Relaxed structures: Pbcn Rh2S3(001) on Pnma SrZrO3(001)

1 cell of Rh2S3(001) on 1 of SrZrO3(001), with [010] along [100]; the film is strained by −2.7% and −3.3% in the plane and +2.6% along its normal. The learned potential PET-MAD placed the film on the substrate, for up to three pairs of terminations. DFT then relaxed up to 6 Å on each side of the interface, with the rest of the substrate held and the rest of the film rigid, and the same atoms of each slab alone.

The interface (42 O, 32 Rh, 48 S, 14 Sr and 14 Zr atoms), relaxed in r2SCAN+rVV10:
150
Lattice="5.8258 0 0 0 8.203 0 0 0 60.48" pbc="T T F"
O 1.919 0.054 7.832
O 1.92 4.051 7.832
O 5.608 6.154 8.335
Sr 3.055 6.155 8.544
Sr 3.083 2.054 8.706
O 5.647 2.052 8.78
Zr 0.242 4.15 8.775
Zr 0.242 8.158 8.774
O 4.127 4.293 9.927
O 4.128 8.012 9.928
O 1.122 4.355 10.529
O 1.123 7.947 10.526
O 2.739 2.052 11.199
Zr 2.95 0.008 11.599
Zr 2.95 4.094 11.6
Sr 5.63 6.154 11.633
Sr 0.183 2.052 11.66
O 3.033 6.153 12.009
O 4.588 0.313 12.852
O 4.588 3.789 12.852
O 1.675 0.313 13.288
O 1.675 3.789 13.288
O 0.107 6.152 14.095
Zr 0 0 14.515
Sr 3.091 2.051 14.48
Zr 0 4.102 14.515
Sr 2.735 6.152 14.551
O 5.718 2.051 14.936
O 4.151 4.414 15.743
O 4.151 7.89 15.743
O 1.238 4.414 16.179
O 1.238 7.89 16.179
O 2.806 2.051 16.986
Zr 2.913 0 17.406
Sr 0.178 2.051 17.442
Zr 2.913 4.102 17.406
Sr 5.648 6.152 17.371
O 3.02 6.152 17.827
O 4.588 0.313 18.634
O 4.588 3.789 18.634
O 1.675 0.313 19.07
O 1.675 3.789 19.07
O 0.107 6.152 19.877
Zr 0 0 20.297
Sr 3.091 2.051 20.262
Zr 0 4.102 20.297
Sr 2.735 6.152 20.333
O 5.718 2.051 20.718
O 4.151 4.414 21.525
O 4.151 7.89 21.525
O 1.256 7.865 21.926
O 1.236 4.423 21.971
O 2.757 2.067 22.77
Sr 0.165 2.047 23.19
Zr 2.895 4.099 23.18
Sr 5.689 6.17 23.202
Zr 2.893 8.199 23.189
O 3.113 6.151 23.569
O 4.553 0.417 24.407
O 4.551 3.707 24.494
O 1.564 0.232 24.74
O 1.645 3.986 24.879
O 5.602 6.138 25.739
Sr 2.965 5.942 26.038
Zr 5.704 0.05 26.064
Sr 2.858 2.034 26.111
Zr 5.708 4.037 26.132
O 0.454 2.077 26.615
O 4.153 0.347 27.223
O 4.107 3.812 27.348
S 1.538 7.543 27.872
S 1.225 4.563 28.512
S 4.207 6.176 28.671
Rh 0.367 2.421 29.042
Rh 3.328 0.06 29.125
Rh 3.352 4.169 29.398
Rh 0.408 6.535 29.599
S 2.467 2.07 29.855
S 5.417 0.46 30.061
S 5.132 3.292 30.765
S 2.232 7.39 30.883
S 2.584 4.496 31.627
S 5.468 6.116 31.743
Rh 0.466 0.06 32.249
Rh 3.365 2.38 32.185
Rh 0.474 4.128 32.567
Rh 3.392 6.464 32.608
S 4.191 0.402 33.139
S 1.3 2.018 33.113
S 4.543 3.241 33.973
S 1.628 7.336 33.975
S 1.295 4.478 34.83
S 4.208 6.097 34.831
Rh 3.391 0.031 35.355
Rh 0.477 2.342 35.356
Rh 3.378 4.131 35.748
Rh 0.462 6.443 35.747
S 5.471 0.377 36.272
S 2.559 1.997 36.271
S 5.138 3.234 37.13
S 2.225 7.34 37.124
S 2.559 4.478 37.982
S 5.471 6.098 37.982
Rh 0.463 0.03 38.508
Rh 3.377 2.342 38.509
Rh 0.478 4.13 38.899
Rh 3.391 6.445 38.897
S 4.207 0.378 39.424
S 1.296 1.995 39.425
S 4.543 3.241 40.278
S 1.628 7.336 40.279
S 1.295 4.478 41.134
S 4.208 6.097 41.135
Rh 3.391 0.031 41.659
Rh 0.477 2.342 41.66
Rh 3.378 4.131 42.052
Rh 0.462 6.443 42.051
S 5.471 0.377 42.576
S 2.559 1.997 42.576
S 5.138 3.234 43.434
S 2.225 7.34 43.428
S 2.559 4.478 44.287
S 5.471 6.098 44.286
Rh 0.463 0.03 44.812
Rh 3.377 2.342 44.813
Rh 0.478 4.13 45.204
Rh 3.391 6.445 45.201
S 4.207 0.378 45.728
S 1.296 1.995 45.729
S 4.543 3.241 46.582
S 1.628 7.336 46.584
S 1.26 4.495 47.422
S 4.184 6.096 47.431
Rh 3.368 0.022 47.977
Rh 0.465 2.361 47.966
Rh 3.345 4.126 48.304
Rh 0.44 6.475 48.337
S 5.456 0.393 48.841
S 2.545 1.987 48.871
S 5.063 3.222 49.696
S 2.176 7.409 49.793
S 2.407 4.457 50.44
S 5.423 6.174 50.55
Rh 0.346 0.119 51.037
Rh 3.258 2.426 51.098
Rh 0.323 4.19 51.378
Rh 3.319 6.278 51.372
S 4.102 0.36 52.008
S 1.17 2.052 51.996
S 4.205 4.227 52.679

The strained slab of Pbcn Rh2S3(001) alone (32 Rh and 48 S atoms), relaxed in r2SCAN+rVV10:
80
Lattice="5.8258 0 0 0 8.203 0 0 0 38.4" pbc="T T F"
S 1.297 0.101 6.761
S 1.23 4.452 7.399
S 4.123 6.16 7.418
Rh 3.259 0.114 8.066
Rh 0.422 2.192 8.093
Rh 3.286 4.226 8.42
Rh 0.362 6.532 8.357
S 2.508 2.077 8.91
S 5.349 0.346 9.02
S 5.111 3.311 9.672
S 2.184 7.332 9.741
S 2.554 4.485 10.597
S 5.468 6.09 10.582
Rh 3.355 2.372 11.132
Rh 0.446 0.019 11.16
Rh 0.461 4.121 11.485
Rh 3.382 6.466 11.488
S 1.276 1.993 12.041
S 4.186 0.388 12.051
S 4.551 3.237 12.895
S 1.635 7.332 12.896
S 1.302 4.475 13.751
S 4.215 6.093 13.752
Rh 3.399 0.028 14.276
Rh 0.485 2.338 14.277
Rh 3.385 4.128 14.669
Rh 0.469 6.44 14.668
S 5.479 0.373 15.193
S 2.566 1.993 15.193
S 2.232 7.336 16.045
S 5.145 3.23 16.051
S 2.567 4.475 16.904
S 5.479 6.094 16.903
Rh 0.47 0.026 17.429
Rh 3.384 2.339 17.43
Rh 0.485 4.127 17.82
Rh 3.398 6.441 17.818
S 4.214 0.374 18.345
S 1.304 1.992 18.346
S 4.551 3.237 19.199
S 1.635 7.332 19.2
S 1.302 4.475 20.055
S 4.215 6.093 20.056
Rh 3.399 0.028 20.58
Rh 0.485 2.338 20.582
Rh 3.385 4.128 20.973
Rh 0.469 6.44 20.972
S 5.479 0.373 21.497
S 2.566 1.993 21.497
S 2.232 7.336 22.349
S 5.145 3.23 22.355
S 2.567 4.475 23.208
S 5.479 6.094 23.207
Rh 0.47 0.026 23.733
Rh 3.384 2.339 23.734
Rh 0.485 4.127 24.125
Rh 3.398 6.441 24.122
S 4.214 0.374 24.65
S 1.304 1.992 24.65
S 4.551 3.237 25.503
S 1.635 7.332 25.505
S 1.268 4.492 26.343
S 4.191 6.093 26.352
Rh 3.375 0.018 26.898
Rh 0.473 2.357 26.887
Rh 3.352 4.122 27.226
Rh 0.448 6.471 27.258
S 5.463 0.389 27.762
S 2.552 1.983 27.792
S 5.07 3.218 28.617
S 2.183 7.405 28.714
S 2.414 4.453 29.361
S 5.43 6.171 29.471
Rh 0.353 0.115 29.958
Rh 3.265 2.422 30.02
Rh 0.33 4.186 30.299
Rh 3.326 6.274 30.293
S 4.109 0.356 30.929
S 1.177 2.048 30.917
S 4.212 4.224 31.6

The interface (42 O, 32 Rh, 48 S, 14 Sr and 14 Zr atoms), relaxed in r2SCAN+rVV10:
150
Lattice="5.8258 0 0 0 8.203 0 0 0 60.48" pbc="T T F"
O 3.853 0.058 7.652
O 1.856 3.995 7.775
O 0.119 6.17 8.327
Sr 2.794 6.202 8.609
Sr 2.951 2.092 8.701
Zr 5.497 8.143 8.677
Zr 0.204 4.144 8.766
O 5.69 2.047 8.889
O 4.084 4.371 9.851
O 1.447 8.005 10.116
O 4.395 7.757 10.241
O 1.12 4.295 10.511
O 2.854 2.05 11.206
Sr 0.147 2.05 11.6
Zr 2.958 4.105 11.592
Sr 5.743 6.191 11.606
Zr 2.89 8.201 11.606
O 2.907 6.142 12.027
O 4.588 0.313 12.837
O 4.588 3.789 12.837
O 1.675 0.313 13.273
O 1.675 3.789 13.273
O 0.107 6.152 14.08
Zr 0 0 14.5
Sr 3.091 2.051 14.465
Zr 0 4.102 14.5
Sr 2.735 6.152 14.536
O 5.718 2.051 14.921
O 4.151 4.414 15.728
O 4.151 7.89 15.728
O 1.238 4.414 16.164
O 1.238 7.89 16.164
O 2.806 2.051 16.971
Zr 2.913 0 17.391
Sr 0.178 2.051 17.427
Zr 2.913 4.102 17.391
Sr 5.648 6.152 17.356
O 3.02 6.152 17.812
O 4.588 0.313 18.619
O 4.588 3.789 18.619
O 1.675 0.313 19.055
O 1.675 3.789 19.055
O 0.107 6.152 19.862
Sr 3.091 2.051 20.247
Zr 0 0 20.282
Zr 0 4.102 20.282
Sr 2.735 6.152 20.318
O 5.718 2.051 20.703
O 4.151 4.414 21.51
O 4.151 7.89 21.51
O 1.243 7.889 21.898
O 1.228 4.351 21.986
O 2.934 2.057 22.75
Sr 5.641 6.169 23.117
Sr 0.057 1.976 23.228
Zr 2.912 4.083 23.166
Zr 2.894 8.2 23.163
O 2.935 6.133 23.519
O 4.721 3.97 24.317
O 4.4 0.169 24.57
O 1.504 0.393 24.625
O 1.849 3.775 25.009
O 0.228 6.129 25.569
Zr 0.042 4.081 25.949
Sr 2.769 6.104 26.003
Zr 0.128 8.202 26.077
O 5.666 2.054 26.205
Sr 2.973 1.871 26.299
O 4.099 4.148 27.162
O 1.642 8.18 27.327
S 4.344 7.404 27.999
S 1.294 5.162 28.513
S 4.21 3.739 28.767
Rh 2.278 7.511 29.222
Rh 5.212 1.517 29.338
Rh 2.162 3.29 29.618
Rh 5.156 5.79 29.657
S 3.052 1.223 30.164
S 0.257 7.819 30.251
S 0.469 2.489 30.971
S 3.362 6.587 30.976
S 0.115 5.301 31.849
S 3.04 3.705 31.859
Rh 2.211 1.57 32.397
Rh 5.144 7.439 32.414
Rh 5.123 3.333 32.764
Rh 2.212 5.671 32.755
S 4.301 1.207 33.301
S 1.395 7.8 33.314
S 1.047 2.451 34.153
S 3.963 6.546 34.154
S 4.295 3.689 35.009
S 1.383 5.307 35.01
Rh 5.113 1.552 35.535
Rh 2.199 7.445 35.534
Rh 2.213 3.342 35.927
Rh 5.129 5.654 35.926
S 3.032 1.207 36.451
S 0.119 7.79 36.451
S 0.453 2.444 37.309
S 3.366 6.55 37.303
S 3.031 3.689 38.162
S 0.119 5.308 38.161
Rh 2.214 1.553 38.688
Rh 5.127 7.443 38.687
Rh 5.113 3.341 39.079
Rh 2.2 5.656 39.076
S 4.294 1.206 39.604
S 1.384 7.791 39.604
S 1.047 2.451 40.457
S 3.963 6.546 40.459
S 4.295 3.689 41.313
S 1.383 5.307 41.314
Rh 5.113 1.552 41.84
Rh 2.199 7.445 41.838
Rh 2.213 3.342 42.231
Rh 5.129 5.654 42.23
S 3.032 1.207 42.755
S 0.119 7.79 42.756
S 0.453 2.444 43.613
S 3.366 6.55 43.607
S 3.031 3.689 44.466
S 0.119 5.308 44.465
Rh 2.214 1.553 44.992
Rh 5.127 7.443 44.991
Rh 5.113 3.341 45.383
Rh 2.2 5.656 45.38
S 4.294 1.206 45.908
S 1.384 7.791 45.908
S 1.047 2.451 46.761
S 3.963 6.546 46.763
S 4.33 3.706 47.601
S 1.407 5.307 47.61
Rh 5.125 1.571 48.145
Rh 2.223 7.435 48.156
Rh 2.246 3.336 48.484
Rh 5.15 5.685 48.516
S 0.135 7.806 49.02
S 3.046 1.197 49.051
S 0.528 2.432 49.875
S 3.415 6.62 49.972
S 3.184 3.667 50.62
S 0.168 5.385 50.729
Rh 5.245 7.532 51.216
Rh 2.333 1.636 51.278
Rh 5.268 3.4 51.558
Rh 2.272 5.488 51.551
S 4.421 1.262 52.176
S 1.489 7.773 52.187
S 1.385 3.438 52.858
